Relaxed structures: Hf2Rh6C

In Hf2Rh6C, every Rh atom was replaced by Ru or Ir. Each began in the structure of Hf2Rh6C, and the atoms and the lattice relaxed within its symmetry.

Hf2Ir6C (Fm-3m), relaxed in PBEsol:
{"group": "Fm-3m", "cell": {"a": 8.0}, "sites": [["C", "4a", 0, 0, 0], ["Hf", "8c", 0.25, 0.25, 0.25], ["Ir", "24e", 0, 0, 0.2555]]}
